Relaxed structures from a DFT study of aniline adsorbed on bare Mo(110)

They can include metastable forms and reference structures, such as a clean host or a free molecule. Learned potentials proposed many of the starting structures, and made any amorphous part.

A slab (C6H7Mo64N), relaxed in r2SCAN+rVV10 with the first 32 atoms held:
78
Lattice="10.8912 0 0 -3.6304 10.2683 0 0 0 28" pbc="T T F"
Mo 0.908 1.284 5
Mo 3.63 1.284 5
Mo 6.353 1.284 5
Mo 9.076 1.284 5
Mo 0 3.851 5
Mo 2.723 3.851 5
Mo 5.446 3.851 5
Mo 8.168 3.851 5
Mo -0.908 6.418 5
Mo 1.815 6.418 5
Mo 4.538 6.418 5
Mo 7.261 6.418 5
Mo -1.815 8.985 5
Mo 0.908 8.985 5
Mo 3.63 8.985 5
Mo 6.353 8.985 5
Mo 0 0 7.223
Mo 2.723 0 7.223
Mo 5.446 0 7.223
Mo 8.168 0 7.223
Mo -0.908 2.567 7.223
Mo 1.815 2.567 7.223
Mo 4.538 2.567 7.223
Mo 7.261 2.567 7.223
Mo -1.815 5.134 7.223
Mo 0.908 5.134 7.223
Mo 3.63 5.134 7.223
Mo 6.353 5.134 7.223
Mo -2.723 7.701 7.223
Mo 0 7.701 7.223
Mo 2.723 7.701 7.223
Mo 5.446 7.701 7.223
Mo 3.63 1.286 9.443
Mo 9.084 1.292 9.442
Mo 8.171 3.846 9.448
Mo -0.905 6.418 9.444
Mo 1.824 6.397 9.447
Mo -1.81 8.983 9.443
Mo 3.644 8.99 9.434
Mo 6.353 9.002 9.442
Mo 0.912 1.28 9.468
Mo 6.366 1.278 9.462
Mo -0.001 3.849 9.465
Mo 2.726 3.84 9.455
Mo 5.433 3.856 9.456
Mo 4.522 6.418 9.453
Mo 7.25 6.426 9.454
Mo 0.917 8.981 9.453
Mo 5.385 0.029 11.603
Mo 1.822 2.562 11.597
Mo 4.541 2.558 11.586
Mo 7.261 2.573 11.585
Mo 9.976 2.568 11.584
Mo -1.809 5.126 11.602
Mo 0.894 5.123 11.559
Mo 6.392 5.107 11.562
Mo -2.688 7.686 11.573
Mo -0.018 7.693 11.579
Mo 2.714 7.721 11.633
Mo -3.61 10.264 11.578
Mo -0.893 10.261 11.59
Mo 3.664 5.143 11.694
Mo 5.502 7.69 11.695
Mo 4.55 10.237 11.685
C 2.896 9.339 13.586
C 3.89 7.095 13.77
C 2.719 7.907 13.825
N 3.741 5.676 13.929
C 5.223 7.66 13.881
C 5.337 9.105 13.869
H 2.022 9.954 13.866
C 4.191 9.952 13.86
H 6.275 9.518 14.231
H 7.868 0.657 14.335
H 1.814 7.535 14.292
H 4.534 5.238 14.387
H 2.881 5.422 14.403
H 5.988 7.085 14.393

A slab (C6H7Mo64N), relaxed in r2SCAN+rVV10 with the first 32 atoms held:
78
Lattice="10.8912 0 0 -3.6304 10.2683 0 0 0 28" pbc="T T F"
Mo 0.908 1.284 5
Mo 3.63 1.284 5
Mo 6.353 1.284 5
Mo 9.076 1.284 5
Mo 0 3.851 5
Mo 2.723 3.851 5
Mo 5.446 3.851 5
Mo 8.168 3.851 5
Mo -0.908 6.418 5
Mo 1.815 6.418 5
Mo 4.538 6.418 5
Mo 7.261 6.418 5
Mo -1.815 8.985 5
Mo 0.908 8.985 5
Mo 3.63 8.985 5
Mo 6.353 8.985 5
Mo 0 0 7.223
Mo 2.723 0 7.223
Mo 5.446 0 7.223
Mo 8.168 0 7.223
Mo -0.908 2.567 7.223
Mo 1.815 2.567 7.223
Mo 4.538 2.567 7.223
Mo 7.261 2.567 7.223
Mo -1.815 5.134 7.223
Mo 0.908 5.134 7.223
Mo 3.63 5.134 7.223
Mo 6.353 5.134 7.223
Mo -2.723 7.701 7.223
Mo 0 7.701 7.223
Mo 2.723 7.701 7.223
Mo 5.446 7.701 7.223
Mo 3.623 1.288 9.449
Mo 9.063 1.277 9.44
Mo 8.17 3.832 9.444
Mo 5.443 3.852 9.445
Mo -0.89 6.421 9.444
Mo 1.817 6.431 9.44
Mo 4.536 6.417 9.449
Mo -1.817 8.986 9.445
Mo 6.353 8.987 9.449
Mo 0.893 1.291 9.455
Mo 6.349 1.286 9.461
Mo 0.004 3.848 9.458
Mo 2.71 3.861 9.455
Mo 7.272 6.409 9.46
Mo 0.903 8.987 9.461
Mo 3.628 8.986 9.466
Mo 5.437 0.006 11.603
Mo 4.555 2.571 11.572
Mo 7.246 2.584 11.591
Mo 3.644 5.148 11.573
Mo 6.313 5.157 11.577
Mo -0.021 7.709 11.591
Mo 2.73 7.705 11.579
Mo 5.437 7.707 11.605
Mo 8.133 7.731 11.577
Mo -0.906 10.25 11.572
Mo 4.536 10.26 11.579
Mo 7.252 10.25 11.573
Mo 1.868 2.529 11.66
Mo 9.973 2.57 11.664
Mo 0.9 5.142 11.665
Mo 9.041 5.159 11.706
C 0.625 3.404 13.789
C 9.066 3.611 13.765
C -0.388 5.645 13.768
N 1.776 2.589 13.924
C -0.66 2.767 13.87
C 0.797 4.828 13.872
C -1.711 5.056 13.874
H 8.122 3.179 14.096
H -0.295 6.679 14.099
H 1.604 1.682 14.339
H 2.575 3.053 14.34
H 10.149 1.799 14.352
H 1.682 5.228 14.355
H 8.392 5.612 14.366

A slab (C6H7Mo64N), relaxed in r2SCAN+rVV10 with the first 32 atoms held:
78
Lattice="10.8912 0 0 -3.6304 10.2683 0 0 0 28" pbc="T T F"
Mo 0.908 1.284 5
Mo 3.63 1.284 5
Mo 6.353 1.284 5
Mo 9.076 1.284 5
Mo 0 3.851 5
Mo 2.723 3.851 5
Mo 5.446 3.851 5
Mo 8.168 3.851 5
Mo -0.908 6.418 5
Mo 1.815 6.418 5
Mo 4.538 6.418 5
Mo 7.261 6.418 5
Mo -1.815 8.985 5
Mo 0.908 8.985 5
Mo 3.63 8.985 5
Mo 6.353 8.985 5
Mo 0 0 7.223
Mo 2.723 0 7.223
Mo 5.446 0 7.223
Mo 8.168 0 7.223
Mo -0.908 2.567 7.223
Mo 1.815 2.567 7.223
Mo 4.538 2.567 7.223
Mo 7.261 2.567 7.223
Mo -1.815 5.134 7.223
Mo 0.908 5.134 7.223
Mo 3.63 5.134 7.223
Mo 6.353 5.134 7.223
Mo -2.723 7.701 7.223
Mo 0 7.701 7.223
Mo 2.723 7.701 7.223
Mo 5.446 7.701 7.223
Mo 0.89 1.28 9.444
Mo 6.355 1.284 9.449
Mo 9.074 1.27 9.44
Mo 5.448 3.849 9.445
Mo 2.721 3.869 9.444
Mo 1.828 6.425 9.44
Mo 7.268 6.413 9.448
Mo -1.813 8.984 9.445
Mo 0.908 8.983 9.449
Mo 3.619 1.292 9.46
Mo 8.181 3.84 9.455
Mo -0.004 3.854 9.457
Mo -0.893 6.41 9.454
Mo 4.542 6.415 9.461
Mo 3.632 8.984 9.466
Mo 6.357 8.982 9.461
Mo 4.578 2.544 11.577
Mo 7.247 2.553 11.573
Mo 3.644 5.117 11.591
Mo 6.336 5.13 11.572
Mo -2.725 7.72 11.572
Mo 0.009 7.72 11.572
Mo 2.725 7.71 11.578
Mo 5.454 7.695 11.603
Mo -0.873 10.24 11.577
Mo -3.61 10.261 11.59
Mo 1.824 10.263 11.605
Mo 4.531 10.265 11.579
Mo 1.85 2.543 11.707
Mo -0.9 2.56 11.666
Mo 0.918 5.132 11.663
Mo 9.024 5.173 11.658
C 0.386 2.06 13.769
C 1.824 4.094 13.765
C -0.628 4.3 13.789
C 1.71 2.65 13.874
C -0.799 2.877 13.872
C 0.658 4.938 13.87
N -1.778 5.115 13.923
H 0.293 1.026 14.102
H 2.767 4.527 14.096
H 8.313 4.652 14.337
H -1.605 6.023 14.336
H 2.498 2.094 14.368
H 9.208 2.476 14.355
H 0.739 5.905 14.352

A slab (C6H7Mo64N), relaxed in rev-vdW-DF2 with the first 32 atoms held:
78
Lattice="10.9054 0 0 -3.6351 10.2817 0 0 0 28.0364" pbc="T T F"
Mo 0.909 1.286 5.007
Mo 3.635 1.286 5.007
Mo 6.361 1.286 5.007
Mo 9.088 1.286 5.007
Mo 0 3.856 5.007
Mo 2.727 3.856 5.007
Mo 5.453 3.856 5.007
Mo 8.179 3.856 5.007
Mo -0.909 6.426 5.007
Mo 1.817 6.426 5.007
Mo 4.544 6.426 5.007
Mo 7.27 6.426 5.007
Mo -1.817 8.997 5.007
Mo 0.909 8.997 5.007
Mo 3.635 8.997 5.007
Mo 6.361 8.997 5.007
Mo 0 0 7.232
Mo 2.727 0 7.232
Mo 5.453 0 7.232
Mo 8.179 0 7.232
Mo -0.909 2.57 7.232
Mo 1.817 2.57 7.232
Mo 4.544 2.57 7.232
Mo 7.27 2.57 7.232
Mo -1.817 5.141 7.232
Mo 0.909 5.141 7.232
Mo 3.635 5.141 7.232
Mo 6.361 5.141 7.232
Mo -2.727 7.711 7.232
Mo 0 7.711 7.232
Mo 2.727 7.711 7.232
Mo 5.453 7.711 7.232
Mo 3.649 9.002 9.443
Mo 0.913 1.282 9.478
Mo 3.635 1.288 9.453
Mo 6.375 1.281 9.473
Mo 9.096 1.292 9.454
Mo 2.73 3.848 9.466
Mo -0.001 3.853 9.475
Mo 5.439 3.862 9.466
Mo 8.182 3.851 9.46
Mo -0.907 6.425 9.456
Mo 1.828 6.406 9.459
Mo 4.527 6.428 9.465
Mo 7.259 6.436 9.465
Mo -1.813 8.996 9.454
Mo 0.919 8.991 9.465
Mo 6.36 9.012 9.452
Mo 5.39 0.029 11.614
Mo 1.826 2.566 11.611
Mo 4.547 2.563 11.602
Mo 7.272 2.578 11.598
Mo 9.99 2.574 11.6
Mo -1.812 5.135 11.615
Mo 0.897 5.129 11.575
Mo 6.399 5.116 11.575
Mo -2.697 7.7 11.588
Mo -0.02 7.7 11.591
Mo 2.721 7.732 11.645
Mo -3.611 10.28 11.592
Mo -0.894 10.274 11.605
Mo 3.671 5.146 11.705
Mo 5.505 7.703 11.709
Mo 4.56 10.248 11.689
C 2.88 9.352 13.603
C 3.881 7.104 13.795
C 2.705 7.917 13.847
N 3.735 5.678 13.946
C 5.216 7.673 13.905
C 5.328 9.122 13.9
H 1.997 9.971 13.882
C 4.178 9.97 13.875
H 1.791 7.54 14.313
H 6.273 9.54 14.26
H 7.857 0.671 14.351
H 4.533 5.236 14.413
H 2.866 5.414 14.419
H 5.99 7.093 14.415

A slab (C6H7Mo64N), relaxed in vdW-DF2 with the first 32 atoms held:
78
Lattice="11.1831 0 0 -3.7277 10.5435 0 0 0 28.7504" pbc="T T F"
Mo 0.932 1.318 5.134
Mo 3.727 1.318 5.134
Mo 6.523 1.318 5.134
Mo 9.319 1.318 5.134
Mo 0 3.954 5.134
Mo 2.796 3.954 5.134
Mo 5.592 3.954 5.134
Mo 8.387 3.954 5.134
Mo -0.932 6.59 5.134
Mo 1.864 6.59 5.134
Mo 4.66 6.59 5.134
Mo 7.456 6.59 5.134
Mo -1.864 9.226 5.134
Mo 0.932 9.226 5.134
Mo 3.727 9.226 5.134
Mo 6.523 9.226 5.134
Mo 0 0 7.417
Mo 2.796 0 7.417
Mo 5.592 0 7.417
Mo 8.387 0 7.417
Mo -0.932 2.636 7.417
Mo 1.864 2.636 7.417
Mo 4.66 2.636 7.417
Mo 7.456 2.636 7.417
Mo -1.864 5.272 7.417
Mo 0.932 5.272 7.417
Mo 3.727 5.272 7.417
Mo 6.523 5.272 7.417
Mo -2.796 7.907 7.417
Mo 0 7.907 7.417
Mo 2.796 7.907 7.417
Mo 5.592 7.907 7.417
Mo 0.937 1.315 9.719
Mo 3.729 1.318 9.698
Mo 6.537 1.312 9.718
Mo 9.323 1.324 9.7
Mo 2.802 3.946 9.713
Mo 8.392 3.947 9.702
Mo -0.002 3.95 9.718
Mo 5.576 3.96 9.708
Mo -0.932 6.589 9.698
Mo 1.874 6.57 9.706
Mo 4.639 6.594 9.721
Mo 7.443 6.6 9.705
Mo -1.862 9.225 9.692
Mo 0.942 9.221 9.706
Mo 3.743 9.229 9.705
Mo 6.519 9.24 9.699
Mo 0.029 0.009 11.877
Mo 5.526 0.023 11.91
Mo 1.868 2.631 11.907
Mo 4.663 2.621 11.898
Mo 7.457 2.639 11.89
Mo 10.245 2.639 11.9
Mo 0.909 5.246 11.869
Mo 6.555 5.242 11.866
Mo 9.32 5.264 11.909
Mo -2.775 7.901 11.883
Mo -0.034 7.891 11.876
Mo 2.765 7.925 11.941
Mo -0.917 10.531 11.9
Mo 3.765 5.265 12
Mo 5.656 7.889 11.999
Mo 4.683 10.509 11.991
C 2.912 9.519 14.13
C 3.948 7.276 14.268
C 5.275 7.865 14.315
C 2.777 8.077 14.283
C 4.218 10.134 14.331
N 3.821 5.835 14.355
C 5.365 9.308 14.403
H 2.04 10.115 14.402
H 1.84 7.655 14.621
H 7.999 0.607 14.7
H 6.08 7.275 14.737
H 6.306 9.735 14.722
H 4.616 5.393 14.812
H 2.962 5.543 14.818
